Relaxed surfaces of Mg3Ga3N5 (P2/m)

Miller indices refer to the conventional cell with roughly a = 5.7 Å, b = 3.3 Å, c = 13.8 Å, beta = 97.9°. A slab's termination, or an adsorbate's site, needn't be the most stable one. Unless it was free, the lattice is the bulk crystal's, which may come from another functional.

A (001) slab (6 Ga, 6 Mg and 10 N atoms), relaxed in r2SCAN:
22
Lattice="3.2998 0 0 0 5.7754 0 0 0 26.1881" pbc="T T F"
Mg 1.65 4.818 7.282
Ga 0 1.891 7.377
N 0 0.063 7.51
N 1.65 2.827 7.499
Ga 0 5.773 9.503
Ga 1.65 2.896 9.566
N 0 1.927 10.024
N 1.65 4.806 10.009
Mg 0 1.922 12.112
Mg 1.65 4.818 12.099
N 0 0 13.094
N 1.65 2.888 13.094
Mg 1.65 0.957 14.09
Mg 0 3.853 14.076
N 1.65 0.97 16.18
N 0 3.848 16.164
Ga 1.65 2.879 16.623
Ga 0 0.002 16.685
N 1.65 2.948 18.689
N 0 5.713 18.679
Ga 0 3.885 18.811
Mg 1.65 0.958 18.906
